Relaxed structures: Fm-3m HgF2(110) on F-43m AlSb(110)

4 cells of HgF2(110) on 3 of AlSb(110), with [1-10] along [1-1-2]; the film is strained by −3.6% and −3.6% in the plane and +5.6% along its normal. The learned potential PET-MAD placed the film on the substrate, for up to three pairs of terminations. DFT then relaxed up to 6 Å on each side of the interface, with the rest of the substrate held and the rest of the film rigid, and the same atoms of each slab alone.

The interface (33 Al, 96 F, 48 Hg and 33 Sb atoms), relaxed in r2SCAN+rVV10:
210
Lattice="4.3594 6.1652 0 -8.7189 6.1652 0 0 0 61.44" pbc="T T F"
Sb -2.184 1.735 6.853
Sb -6.543 7.9 6.853
Sb -2.184 7.9 6.853
Al -0.007 0.486 7.663
Al -4.366 6.652 7.663
Al -0.007 6.652 7.663
Al -2.177 3.056 9.18
Al -6.537 9.221 9.18
Al -2.177 9.221 9.18
Sb -4.357 4.606 9.319
Sb 0.002 4.606 9.319
Sb -4.357 10.772 9.319
Sb -2.178 1.57 11.433
Sb -6.538 7.736 11.433
Sb -2.178 7.736 11.433
Al -0.001 0.02 11.478
Al -4.36 6.186 11.478
Al -0.001 6.186 11.478
Al -2.18 3.083 13.636
Al 2.18 3.083 13.636
Sb -4.359 4.624 13.636
Sb 0 4.624 13.636
Al -2.18 9.248 13.636
Sb -4.359 10.789 13.636
Al 0 0 15.815
Sb -2.18 1.541 15.815
Al -4.359 6.165 15.815
Al 0 6.165 15.815
Sb -6.539 7.707 15.815
Sb -2.18 7.707 15.815
Al -2.18 3.083 17.995
Al 2.18 3.083 17.995
Sb -4.359 4.624 17.995
Sb 0 4.624 17.995
Al -2.18 9.248 17.995
Sb -4.359 10.789 17.995
Al 0 0 20.175
Sb -2.18 1.541 20.175
Al -4.359 6.165 20.175
Al 0 6.165 20.175
Sb -6.539 7.707 20.175
Sb -2.18 7.707 20.175
Al -2.18 3.083 22.354
Al 2.18 3.083 22.354
Sb -4.359 4.624 22.354
Sb 0 4.624 22.354
Al -2.18 9.248 22.354
Sb -4.359 10.789 22.354
Al 0.001 0.026 24.503
Al -4.372 6.236 24.5
Sb -2.153 7.713 24.521
Sb 2.141 7.666 24.472
Al -0.02 6.063 24.63
Sb -6.556 7.759 24.577
Al -2.181 3.182 26.526
Sb -4.37 4.718 26.683
Al -2.206 9.333 26.654
Sb -4.415 10.895 26.703
Al 2.121 3.185 26.764
Sb -0.039 4.754 26.98
Sb 1.826 7.626 28.586
Sb -1.88 7.624 28.698
Al -4.185 6.194 28.926
Sb -6.494 7.616 28.89
Al 4.251 6.23 29.099
F -4.509 10.784 29.738
F -2.185 2.935 29.859
F -4.137 5.114 30.242
Al 0.37 6.218 30.435
Hg -2.146 9.531 30.5
F -1.022 5.296 30.619
F -0.437 0.766 30.692
F 1.622 5.101 30.775
Hg -6.846 8.527 31.375
F -6.872 5.247 31.57
F 0.396 7.301 31.735
F -4.249 8.986 31.802
Hg -4.949 11.151 32.031
Hg -2.859 4.207 32.095
F -4.08 6.072 32.828
F 0.829 3.472 33.038
F 2.589 6.263 33.468
Hg -1.545 2.546 33.552
F -6.089 7.788 33.605
F -1.638 5.868 33.661
F -1.456 9.236 33.676
Hg -6.031 5.435 33.777
Hg 0.486 5.652 33.767
Hg -3.673 8.231 33.803
F -3.855 10.819 33.946
F -0.42 1.701 35.328
F 1.67 4.718 35.633
F -4.733 4.871 35.665
F -2.66 7.759 35.729
F -2.605 3.157 35.764
Hg -2.519 5.465 35.849
F -7.017 6.242 35.804
Hg -6.976 8.563 35.758
Hg -0.484 8.715 35.792
F -4.807 9.241 35.768
Hg 3.852 5.483 35.871
F -0.321 6.429 35.85
Hg -1.533 2.435 37.833
F 0.66 3.197 37.828
F -1.545 4.755 37.833
Hg -5.893 5.518 37.833
Hg 0.646 5.518 37.833
F -3.7 6.28 37.828
F 2.839 6.28 37.828
F -5.904 7.838 37.833
F 0.635 7.838 37.833
Hg -3.713 8.601 37.833
F -1.52 9.362 37.828
F -3.724 10.92 37.833
F -0.455 1.672 39.901
F -2.61 3.197 39.896
F -4.814 4.755 39.901
F 1.725 4.755 39.901
Hg -2.623 5.518 39.9
F -6.969 6.28 39.896
F -0.43 6.28 39.896
F -2.635 7.838 39.901
Hg -6.983 8.6 39.9
Hg -0.443 8.601 39.9
F -4.79 9.362 39.896
Hg -4.803 11.683 39.9
Hg -1.533 2.435 41.968
F 0.66 3.197 41.964
F -1.545 4.755 41.968
Hg -5.893 5.518 41.968
Hg 0.646 5.518 41.968
F -3.7 6.28 41.964
F 2.839 6.28 41.964
F -5.904 7.838 41.968
F 0.635 7.838 41.968
Hg -3.713 8.601 41.968
F -1.52 9.362 41.964
F -3.724 10.92 41.968
F -0.455 1.672 44.036
F -2.61 3.197 44.031
F -4.814 4.755 44.036
F 1.725 4.755 44.036
Hg -2.623 5.518 44.035
F -6.969 6.28 44.031
F -0.43 6.28 44.031
F -2.635 7.838 44.036
Hg -6.983 8.6 44.035
Hg -0.443 8.601 44.035
F -4.79 9.362 44.031
Hg -4.803 11.683 44.035
Hg -1.533 2.435 46.103
F 0.66 3.197 46.099
F -1.545 4.755 46.104
Hg -5.893 5.518 46.103
Hg 0.646 5.518 46.103
F -3.7 6.28 46.099
F 2.839 6.28 46.099
F -5.904 7.838 46.104
F 0.635 7.838 46.104
Hg -3.713 8.601 46.103
F -1.52 9.362 46.099
F -3.724 10.92 46.104
F -0.455 1.672 48.171
F -2.61 3.197 48.166
F -4.814 4.755 48.171
F 1.725 4.755 48.171
Hg -2.623 5.518 48.171
F -6.969 6.28 48.166
F -0.43 6.28 48.166
F -2.635 7.838 48.171
Hg -6.983 8.6 48.171
Hg -0.443 8.601 48.171
F -4.79 9.362 48.166
Hg -4.803 11.683 48.171
Hg -1.53 2.436 50.232
F 0.626 3.151 50.232
F -1.508 4.804 50.237
Hg -5.89 5.519 50.232
Hg 0.649 5.519 50.232
F -3.734 6.234 50.232
F 2.805 6.234 50.232
F -5.868 7.886 50.237
F 0.672 7.886 50.237
Hg -3.71 8.601 50.232
F -1.554 9.317 50.232
F -3.688 10.969 50.237
F -0.525 1.535 52.303
F -2.527 3.333 52.308
F -4.884 4.617 52.303
F 1.655 4.617 52.303
F -6.887 6.416 52.308
F -0.348 6.416 52.308
F -2.704 7.7 52.303
F -4.707 9.498 52.308
Hg -2.617 5.517 52.371
Hg -6.977 8.6 52.371
Hg -0.437 8.6 52.371
Hg -4.797 11.683 52.371
Hg -1.521 2.435 54.425
Hg -5.88 5.518 54.425
Hg 0.659 5.518 54.425
Hg -3.701 8.6 54.425
F 0.465 2.929 54.521
F -1.325 5.024 54.532
F -3.895 6.012 54.521
F 2.644 6.012 54.521
F -5.685 8.107 54.532
F 0.854 8.107 54.532
F -1.715 9.094 54.521
F -3.505 11.189 54.532

The strained slab of Fm-3m HgF2(110) alone (96 F and 48 Hg atoms), relaxed in r2SCAN+rVV10:
144
Lattice="4.3594 6.1652 0 -8.7189 6.1652 0 0 0 38.4" pbc="T T F"
F -0.674 1.413 7.74
F -2.451 3.53 7.731
F -5.037 4.5 7.735
F 1.498 4.507 7.731
F -6.802 6.62 7.739
F -0.268 6.611 7.733
F -2.851 7.585 7.738
F -4.625 9.69 7.742
Hg 1.711 2.482 7.844
Hg -2.649 5.56 7.829
Hg 3.892 5.551 7.845
Hg -0.47 8.64 7.835
Hg -1.576 2.483 9.872
F 0.517 3.118 9.923
F -1.484 4.943 9.923
Hg -5.917 5.563 9.877
Hg 0.609 5.565 9.872
F -3.828 6.193 9.922
F 2.704 6.202 9.921
F -5.825 8.006 9.928
F 0.692 8.018 9.924
Hg -3.734 8.645 9.875
F -1.651 9.28 9.921
F -3.646 11.086 9.931
F -0.541 1.658 11.977
Hg 1.7 2.476 11.987
F -2.603 3.297 11.97
F -4.899 4.744 11.982
F 1.638 4.739 11.979
Hg -2.661 5.561 11.993
Hg 3.88 5.555 11.991
F -6.956 6.376 11.969
F -0.422 6.379 11.966
F -2.719 7.824 11.983
Hg -0.482 8.644 11.993
F -4.779 9.454 11.966
Hg -1.569 2.482 14.033
F 0.624 3.244 14.029
F -1.58 4.801 14.034
Hg -5.928 5.564 14.033
Hg 0.611 5.564 14.033
F -3.736 6.326 14.029
F 2.804 6.326 14.029
F -5.94 7.884 14.034
F 0.599 7.884 14.034
Hg -3.749 8.647 14.033
F -1.556 9.409 14.029
F -3.76 10.967 14.034
F -0.491 1.719 16.102
Hg 1.701 2.482 16.101
F -2.646 3.244 16.097
F -4.85 4.801 16.102
F 1.689 4.801 16.102
Hg -2.659 5.564 16.101
Hg 3.88 5.564 16.101
F -7.005 6.326 16.097
F -0.466 6.326 16.097
F -2.67 7.884 16.102
Hg -0.479 8.647 16.101
F -4.825 9.409 16.097
Hg -1.569 2.482 18.169
F 0.624 3.244 18.164
F -1.58 4.801 18.169
Hg -5.928 5.564 18.169
Hg 0.611 5.564 18.169
F -3.736 6.326 18.164
F 2.804 6.326 18.164
F -5.94 7.884 18.169
F 0.599 7.884 18.169
Hg -3.749 8.647 18.169
F -1.556 9.409 18.164
F -3.76 10.967 18.169
F -0.491 1.719 20.237
Hg 1.701 2.482 20.236
F -2.646 3.244 20.232
F -4.85 4.801 20.237
F 1.689 4.801 20.237
Hg -2.659 5.564 20.236
Hg 3.88 5.564 20.236
F -7.005 6.326 20.232
F -0.466 6.326 20.232
F -2.67 7.884 20.237
Hg -0.479 8.647 20.236
F -4.825 9.409 20.232
Hg -1.569 2.482 22.304
F 0.624 3.244 22.299
F -1.58 4.801 22.304
Hg -5.928 5.564 22.304
Hg 0.611 5.564 22.304
F -3.736 6.326 22.299
F 2.804 6.326 22.299
F -5.94 7.884 22.304
F 0.599 7.884 22.304
Hg -3.749 8.647 22.304
F -1.556 9.409 22.299
F -3.76 10.967 22.304
F -0.491 1.719 24.372
Hg 1.701 2.482 24.371
F -2.646 3.244 24.367
F -4.85 4.801 24.372
F 1.689 4.801 24.372
Hg -2.659 5.564 24.371
Hg 3.88 5.564 24.371
F -7.005 6.326 24.367
F -0.466 6.326 24.367
F -2.67 7.884 24.372
Hg -0.479 8.647 24.371
F -4.825 9.409 24.367
Hg -1.566 2.483 26.432
F 0.59 3.198 26.433
F -1.544 4.85 26.437
Hg -5.926 5.565 26.432
Hg 0.614 5.565 26.432
F -3.77 6.28 26.433
F 2.77 6.28 26.433
F -5.903 7.933 26.437
F 0.636 7.933 26.437
Hg -3.746 8.648 26.432
F -1.59 9.363 26.433
F -3.724 11.015 26.437
F -0.56 1.581 28.504
F -2.563 3.38 28.508
F -4.92 4.664 28.504
F 1.619 4.664 28.504
F -6.922 6.462 28.508
F -0.383 6.462 28.508
F -2.74 7.746 28.504
F -4.743 9.545 28.508
Hg 1.707 2.481 28.572
Hg -2.653 5.564 28.572
Hg 3.886 5.564 28.572
Hg -0.473 8.646 28.572
Hg -1.556 2.482 30.626
Hg -5.916 5.564 30.626
Hg 0.623 5.564 30.626
Hg -3.736 8.647 30.626
F 0.429 2.975 30.722
F -1.361 5.071 30.732
F -3.93 6.058 30.722
F 2.609 6.058 30.722
F -5.721 8.153 30.732
F 0.819 8.153 30.732
F -1.751 9.141 30.722
F -3.541 11.236 30.732
